Relaxed structures from a DFT study of SiF4 adsorbed on Ir(111), with a quarter layer of O in fcc hollows (2×2)

They can include metastable forms and reference structures, such as a clean host or a free molecule. Learned potentials proposed many of the starting structures, and made any amorphous part.

A slab (F4Ir64O4Si), relaxed in r2SCAN+rVV10 with the first 32 atoms held:
73
Lattice="10.8437 0 0 -5.4218 9.3909 0 0 0 25" pbc="T T F"
Ir 0 1.565 5
Ir 2.711 1.565 5
Ir 5.422 1.565 5
Ir 8.133 1.565 5
Ir -1.355 3.913 5
Ir 1.355 3.913 5
Ir 4.066 3.913 5
Ir 6.777 3.913 5
Ir -2.711 6.261 5
Ir 0 6.261 5
Ir 2.711 6.261 5
Ir 5.422 6.261 5
Ir -4.066 8.608 5
Ir -1.355 8.608 5
Ir 1.355 8.608 5
Ir 4.066 8.608 5
Ir 1.355 0.783 7.213
Ir 4.066 0.783 7.213
Ir 6.777 0.783 7.213
Ir 9.488 0.783 7.213
Ir 0 3.13 7.213
Ir 2.711 3.13 7.213
Ir 5.422 3.13 7.213
Ir 8.133 3.13 7.213
Ir -1.355 5.478 7.213
Ir 1.355 5.478 7.213
Ir 4.066 5.478 7.213
Ir 6.777 5.478 7.213
Ir -2.711 7.826 7.213
Ir 0 7.826 7.213
Ir 2.711 7.826 7.213
Ir 5.422 7.826 7.213
Ir -1.351 2.349 9.384
Ir 1.359 2.346 9.397
Ir 4.07 2.349 9.386
Ir 6.781 2.345 9.396
Ir -2.702 4.691 9.379
Ir 0.001 4.691 9.384
Ir 2.719 4.691 9.381
Ir 5.423 4.692 9.383
Ir -4.062 7.045 9.382
Ir -1.353 7.04 9.399
Ir 1.359 7.045 9.383
Ir 4.069 7.041 9.395
Ir -5.414 9.387 9.381
Ir -2.71 9.386 9.383
Ir 0.008 9.385 9.379
Ir 2.712 9.387 9.383
Ir 0.061 1.6 11.634
Ir 2.647 1.601 11.635
Ir 5.483 1.598 11.632
Ir 8.07 1.6 11.635
Ir 1.355 3.844 11.633
Ir 6.781 3.84 11.626
Ir -1.354 3.912 11.561
Ir 4.069 3.913 11.561
Ir -2.653 6.294 11.633
Ir -0.063 6.296 11.636
Ir 2.771 6.297 11.631
Ir 5.358 6.301 11.625
Ir -1.356 8.539 11.634
Ir 4.066 8.539 11.633
Ir -4.065 8.607 11.562
Ir 1.356 8.607 11.561
O 4.067 0.786 12.828
O 9.488 0.782 12.828
O 1.359 5.478 12.829
O 6.766 5.471 12.831
F 4.395 4.073 14.419
F 5.187 6.413 15.087
F 6.678 4.364 15.53
Si 5.218 4.902 15.469
F 4.547 4.718 16.864

A slab (F4Ir64O4Si), relaxed in r2SCAN+rVV10 with the first 32 atoms held:
73
Lattice="10.8437 0 0 -5.4218 9.3909 0 0 0 25" pbc="T T F"
Ir 0 1.565 5
Ir 2.711 1.565 5
Ir 5.422 1.565 5
Ir 8.133 1.565 5
Ir -1.355 3.913 5
Ir 1.355 3.913 5
Ir 4.066 3.913 5
Ir 6.777 3.913 5
Ir -2.711 6.261 5
Ir 0 6.261 5
Ir 2.711 6.261 5
Ir 5.422 6.261 5
Ir -4.066 8.608 5
Ir -1.355 8.608 5
Ir 1.355 8.608 5
Ir 4.066 8.608 5
Ir 1.355 0.783 7.213
Ir 4.066 0.783 7.213
Ir 6.777 0.783 7.213
Ir 9.488 0.783 7.213
Ir 0 3.13 7.213
Ir 2.711 3.13 7.213
Ir 5.422 3.13 7.213
Ir 8.133 3.13 7.213
Ir -1.355 5.478 7.213
Ir 1.355 5.478 7.213
Ir 4.066 5.478 7.213
Ir 6.777 5.478 7.213
Ir -2.711 7.826 7.213
Ir 0 7.826 7.213
Ir 2.711 7.826 7.213
Ir 5.422 7.826 7.213
Ir -1.351 2.349 9.384
Ir 1.359 2.346 9.397
Ir 4.071 2.349 9.385
Ir 6.781 2.345 9.396
Ir -2.702 4.691 9.379
Ir 0.001 4.691 9.384
Ir 2.72 4.69 9.381
Ir 5.423 4.692 9.382
Ir -4.062 7.045 9.382
Ir -1.353 7.04 9.399
Ir 1.358 7.045 9.383
Ir 4.069 7.041 9.395
Ir -5.414 9.387 9.38
Ir -2.71 9.386 9.383
Ir 0.008 9.385 9.38
Ir 2.712 9.387 9.383
Ir 0.061 1.6 11.634
Ir 2.647 1.601 11.635
Ir 5.483 1.599 11.632
Ir 8.07 1.601 11.635
Ir 1.355 3.844 11.633
Ir 6.782 3.841 11.625
Ir -1.354 3.912 11.561
Ir 4.069 3.913 11.562
Ir -2.654 6.293 11.633
Ir -0.063 6.296 11.636
Ir 2.771 6.297 11.632
Ir 5.359 6.3 11.624
Ir -1.356 8.539 11.634
Ir 4.067 8.539 11.633
Ir -4.065 8.607 11.561
Ir 1.357 8.607 11.56
O 4.067 0.786 12.827
O 9.487 0.782 12.826
O 1.358 5.479 12.829
O 6.765 5.47 12.832
F 4.504 4.131 14.449
F 5.209 6.515 15.062
Si 5.281 5.016 15.486
F 6.757 4.53 15.593
F 4.59 4.853 16.875

A slab (F4Ir64O4Si), relaxed in r2SCAN+rVV10 with the first 32 atoms held:
73
Lattice="10.8437 0 0 -5.4218 9.3909 0 0 0 25" pbc="T T F"
Ir 0 1.565 5
Ir 2.711 1.565 5
Ir 5.422 1.565 5
Ir 8.133 1.565 5
Ir -1.355 3.913 5
Ir 1.355 3.913 5
Ir 4.066 3.913 5
Ir 6.777 3.913 5
Ir -2.711 6.261 5
Ir 0 6.261 5
Ir 2.711 6.261 5
Ir 5.422 6.261 5
Ir -4.066 8.608 5
Ir -1.355 8.608 5
Ir 1.355 8.608 5
Ir 4.066 8.608 5
Ir 1.355 0.783 7.213
Ir 4.066 0.783 7.213
Ir 6.777 0.783 7.213
Ir 9.488 0.783 7.213
Ir 0 3.13 7.213
Ir 2.711 3.13 7.213
Ir 5.422 3.13 7.213
Ir 8.133 3.13 7.213
Ir -1.355 5.478 7.213
Ir 1.355 5.478 7.213
Ir 4.066 5.478 7.213
Ir 6.777 5.478 7.213
Ir -2.711 7.826 7.213
Ir 0 7.826 7.213
Ir 2.711 7.826 7.213
Ir 5.422 7.826 7.213
Ir -1.352 2.35 9.383
Ir 1.359 2.346 9.396
Ir 4.071 2.35 9.383
Ir 6.782 2.345 9.399
Ir -2.703 4.691 9.379
Ir 0.001 4.691 9.384
Ir 2.719 4.691 9.38
Ir 5.423 4.69 9.382
Ir -4.062 7.045 9.385
Ir -1.352 7.041 9.397
Ir 1.36 7.044 9.384
Ir 4.07 7.041 9.396
Ir -5.414 9.386 9.38
Ir -2.71 9.387 9.385
Ir 0.008 9.386 9.379
Ir 2.711 9.387 9.382
Ir 0.061 1.605 11.628
Ir 2.648 1.605 11.634
Ir 5.481 1.599 11.634
Ir 8.071 1.601 11.634
Ir 1.356 3.845 11.633
Ir 6.778 3.845 11.634
Ir -1.354 3.912 11.561
Ir 4.068 3.912 11.561
Ir -2.65 6.294 11.632
Ir -0.063 6.297 11.635
Ir 2.77 6.295 11.633
Ir 5.357 6.295 11.633
Ir -1.354 8.539 11.632
Ir 4.063 8.536 11.626
Ir -4.066 8.608 11.562
Ir 1.357 8.608 11.561
O 4.062 0.782 12.828
O 9.495 0.779 12.829
O 1.355 5.479 12.828
O 6.776 5.483 12.829
F -4.142 8.664 14.376
F 4.282 8.379 15.145
F 0.031 1.268 15.367
Si -5.217 9.112 15.431
F -4.705 8.711 16.847

A slab (F4Ir64O4Si), relaxed in r2SCAN+rVV10 with the first 32 atoms held:
73
Lattice="10.8437 0 0 -5.4218 9.3909 0 0 0 25" pbc="T T F"
Ir 0 1.565 5
Ir 2.711 1.565 5
Ir 5.422 1.565 5
Ir 8.133 1.565 5
Ir -1.355 3.913 5
Ir 1.355 3.913 5
Ir 4.066 3.913 5
Ir 6.777 3.913 5
Ir -2.711 6.261 5
Ir 0 6.261 5
Ir 2.711 6.261 5
Ir 5.422 6.261 5
Ir -4.066 8.608 5
Ir -1.355 8.608 5
Ir 1.355 8.608 5
Ir 4.066 8.608 5
Ir 1.355 0.783 7.213
Ir 4.066 0.783 7.213
Ir 6.777 0.783 7.213
Ir 9.488 0.783 7.213
Ir 0 3.13 7.213
Ir 2.711 3.13 7.213
Ir 5.422 3.13 7.213
Ir 8.133 3.13 7.213
Ir -1.355 5.478 7.213
Ir 1.355 5.478 7.213
Ir 4.066 5.478 7.213
Ir 6.777 5.478 7.213
Ir -2.711 7.826 7.213
Ir 0 7.826 7.213
Ir 2.711 7.826 7.213
Ir 5.422 7.826 7.213
Ir -1.351 2.349 9.386
Ir 1.359 2.345 9.396
Ir 4.071 2.349 9.384
Ir 6.781 2.346 9.397
Ir -2.702 4.691 9.381
Ir 0.002 4.692 9.383
Ir 2.72 4.691 9.379
Ir 5.423 4.691 9.383
Ir -4.063 7.045 9.383
Ir -1.352 7.041 9.395
Ir 1.36 7.045 9.382
Ir 4.069 7.04 9.399
Ir -5.414 9.385 9.379
Ir -2.71 9.387 9.383
Ir 0.008 9.387 9.38
Ir 2.712 9.386 9.383
Ir 0.062 1.598 11.632
Ir 2.648 1.601 11.635
Ir 5.483 1.6 11.633
Ir 8.069 1.601 11.635
Ir 1.359 3.84 11.626
Ir 6.777 3.844 11.633
Ir -1.352 3.913 11.562
Ir 4.068 3.912 11.561
Ir -2.651 6.297 11.632
Ir -0.063 6.301 11.625
Ir 2.768 6.294 11.633
Ir 5.359 6.296 11.636
Ir -1.355 8.54 11.633
Ir 4.066 8.539 11.634
Ir -4.065 8.607 11.56
Ir 1.357 8.607 11.561
O 4.066 0.782 12.827
O 9.489 0.786 12.828
O 1.344 5.471 12.831
O 6.78 5.478 12.829
F -1.016 4.088 14.42
F -0.266 6.45 15.061
Si -0.218 4.945 15.466
F 1.249 4.431 15.556
F -0.904 4.774 16.855

A slab (F4Ir64O4Si), relaxed in r2SCAN+rVV10 with the first 32 atoms held:
73
Lattice="10.8437 0 0 -5.4218 9.3909 0 0 0 25" pbc="T T F"
Ir 0 1.565 5
Ir 2.711 1.565 5
Ir 5.422 1.565 5
Ir 8.133 1.565 5
Ir -1.355 3.913 5
Ir 1.355 3.913 5
Ir 4.066 3.913 5
Ir 6.777 3.913 5
Ir -2.711 6.261 5
Ir 0 6.261 5
Ir 2.711 6.261 5
Ir 5.422 6.261 5
Ir -4.066 8.608 5
Ir -1.355 8.608 5
Ir 1.355 8.608 5
Ir 4.066 8.608 5
Ir 1.355 0.783 7.213
Ir 4.066 0.783 7.213
Ir 6.777 0.783 7.213
Ir 9.488 0.783 7.213
Ir 0 3.13 7.213
Ir 2.711 3.13 7.213
Ir 5.422 3.13 7.213
Ir 8.133 3.13 7.213
Ir -1.355 5.478 7.213
Ir 1.355 5.478 7.213
Ir 4.066 5.478 7.213
Ir 6.777 5.478 7.213
Ir -2.711 7.826 7.213
Ir 0 7.826 7.213
Ir 2.711 7.826 7.213
Ir 5.422 7.826 7.213
Ir -1.353 2.349 9.378
Ir 1.37 2.34 9.431
Ir 6.769 2.34 9.425
Ir 4.072 2.353 9.376
Ir -2.705 4.692 9.377
Ir 0 4.693 9.378
Ir 2.713 4.697 9.377
Ir 5.424 4.695 9.384
Ir -4.065 7.041 9.384
Ir 4.069 7.042 9.401
Ir -1.352 7.054 9.424
Ir 1.36 7.053 9.413
Ir -2.713 9.384 9.376
Ir 0.017 9.381 9.392
Ir 2.705 9.382 9.413
Ir 5.422 9.388 9.377
Ir 0.036 1.594 11.638
Ir 2.669 1.589 11.556
Ir 5.461 1.611 11.563
Ir 8.1 1.615 11.633
Ir -1.354 3.912 11.564
Ir 1.348 3.868 11.638
Ir 4.065 3.896 11.558
Ir 6.782 3.869 11.637
Ir -2.67 6.278 11.637
Ir -0.06 6.264 11.633
Ir 2.775 6.276 11.634
Ir 5.369 6.291 11.641
Ir 4.085 8.545 11.635
Ir -4.052 8.619 11.558
Ir -1.376 8.551 11.562
Ir 1.341 8.617 11.597
O 9.481 0.774 12.848
O 1.359 5.489 12.848
O 6.775 5.479 12.857
O 4.175 0.72 13.108
F 1.235 8.678 13.549
Si 4.366 0.61 14.723
F 5.649 1.367 15.186
F -1.066 8.512 15.187
F 3.13 1.322 15.373

A slab (F4Ir64O4Si), relaxed in rev-vdW-DF2 with the first 32 atoms held:
73
Lattice="10.9141 0 0 -5.4571 9.4519 0 0 0 25.1625" pbc="T T F"
Ir 0 1.575 5.032
Ir 2.729 1.575 5.032
Ir 5.457 1.575 5.032
Ir 8.186 1.575 5.032
Ir -1.364 3.938 5.032
Ir 1.364 3.938 5.032
Ir 4.092 3.938 5.032
Ir 6.821 3.938 5.032
Ir -2.729 6.302 5.032
Ir 0 6.302 5.032
Ir 2.729 6.302 5.032
Ir 5.457 6.302 5.032
Ir -4.092 8.664 5.032
Ir -1.364 8.664 5.032
Ir 1.364 8.664 5.032
Ir 4.092 8.664 5.032
Ir 1.364 0.788 7.26
Ir 4.092 0.788 7.26
Ir 6.821 0.788 7.26
Ir 9.55 0.788 7.26
Ir 0 3.15 7.26
Ir 2.729 3.15 7.26
Ir 5.457 3.15 7.26
Ir 8.186 3.15 7.26
Ir -1.364 5.514 7.26
Ir 1.364 5.514 7.26
Ir 4.092 5.514 7.26
Ir 6.821 5.514 7.26
Ir -2.729 7.877 7.26
Ir 0 7.877 7.26
Ir 2.729 7.877 7.26
Ir 5.457 7.877 7.26
Ir -1.361 2.364 9.446
Ir 4.096 2.364 9.446
Ir -2.722 4.722 9.441
Ir 0.001 4.723 9.446
Ir 2.735 4.722 9.442
Ir 5.458 4.723 9.444
Ir -4.089 7.09 9.444
Ir 1.367 7.09 9.445
Ir -5.451 9.449 9.442
Ir -2.728 9.449 9.445
Ir 0.006 9.448 9.441
Ir 2.729 9.449 9.445
Ir 1.367 2.361 9.464
Ir 6.824 2.361 9.463
Ir -1.362 7.087 9.465
Ir 4.095 7.088 9.462
Ir -1.363 3.938 11.636
Ir 4.095 3.938 11.635
Ir -4.092 8.663 11.636
Ir 1.365 8.664 11.635
Ir 0.056 1.608 11.706
Ir 2.67 1.609 11.709
Ir 5.512 1.607 11.706
Ir 8.127 1.609 11.709
Ir 1.364 3.875 11.706
Ir 6.822 3.873 11.7
Ir -2.674 6.333 11.705
Ir -0.058 6.335 11.71
Ir 2.784 6.334 11.706
Ir 5.398 6.337 11.699
Ir -1.365 8.601 11.707
Ir 4.093 8.601 11.706
O 4.093 0.789 12.922
O 9.549 0.787 12.921
O 1.366 5.515 12.922
O 6.815 5.51 12.922
F 4.775 4.355 14.845
F 5.626 6.743 15.338
F 7.167 4.703 15.756
Si 5.687 5.235 15.787
F 5.137 5.123 17.257

A slab (F4Ir64O4Si), relaxed in vdW-DF2 with the first 32 atoms held:
73
Lattice="11.2731 0 0 -5.6365 9.7628 0 0 0 25.99" pbc="T T F"
Ir 0 1.627 5.198
Ir 2.818 1.627 5.198
Ir 5.637 1.627 5.198
Ir 8.455 1.627 5.198
Ir -1.409 4.068 5.198
Ir 1.409 4.068 5.198
Ir 4.227 4.068 5.198
Ir 7.045 4.068 5.198
Ir -2.818 6.509 5.198
Ir 0 6.509 5.198
Ir 2.818 6.509 5.198
Ir 5.637 6.509 5.198
Ir -4.227 8.949 5.198
Ir -1.409 8.949 5.198
Ir 1.409 8.949 5.198
Ir 4.227 8.949 5.198
Ir 1.409 0.814 7.499
Ir 4.227 0.814 7.499
Ir 7.045 0.814 7.499
Ir 9.864 0.814 7.499
Ir 0 3.254 7.499
Ir 2.818 3.254 7.499
Ir 5.637 3.254 7.499
Ir 8.455 3.254 7.499
Ir -1.409 5.695 7.499
Ir 1.409 5.695 7.499
Ir 4.227 5.695 7.499
Ir 7.045 5.695 7.499
Ir -2.818 8.136 7.499
Ir 0 8.136 7.499
Ir 2.818 8.136 7.499
Ir 5.637 8.136 7.499
Ir -1.407 2.441 9.747
Ir 4.229 2.441 9.747
Ir -2.81 4.877 9.741
Ir 0.001 4.879 9.747
Ir 2.826 4.877 9.742
Ir 5.637 4.879 9.746
Ir -4.225 7.323 9.746
Ir 1.411 7.323 9.746
Ir -5.629 9.759 9.742
Ir -2.818 9.761 9.747
Ir 0.008 9.758 9.741
Ir 2.819 9.761 9.746
Ir 1.409 2.441 9.77
Ir 7.046 2.44 9.768
Ir -1.409 7.322 9.768
Ir 4.227 7.322 9.767
Ir -1.408 4.067 12.006
Ir 4.231 4.068 12.006
Ir -4.225 8.947 12.006
Ir 1.411 8.948 12.005
Ir 0.094 1.682 12.112
Ir 2.716 1.686 12.114
Ir 5.73 1.681 12.112
Ir 8.353 1.685 12.114
Ir 1.409 3.959 12.112
Ir 7.046 3.954 12.104
Ir -2.72 6.566 12.106
Ir -0.101 6.568 12.114
Ir 2.912 6.564 12.112
Ir 5.53 6.571 12.104
Ir -1.409 8.842 12.112
Ir 4.226 8.841 12.112
O 4.226 0.815 13.241
O 9.861 0.815 13.241
O 1.407 5.697 13.241
O 7.042 5.696 13.23
F 5.586 4.887 15.637
F 8.189 4.899 15.801
F 6.873 7.151 15.767
Si 6.852 5.635 16.234
F 6.752 5.601 17.817
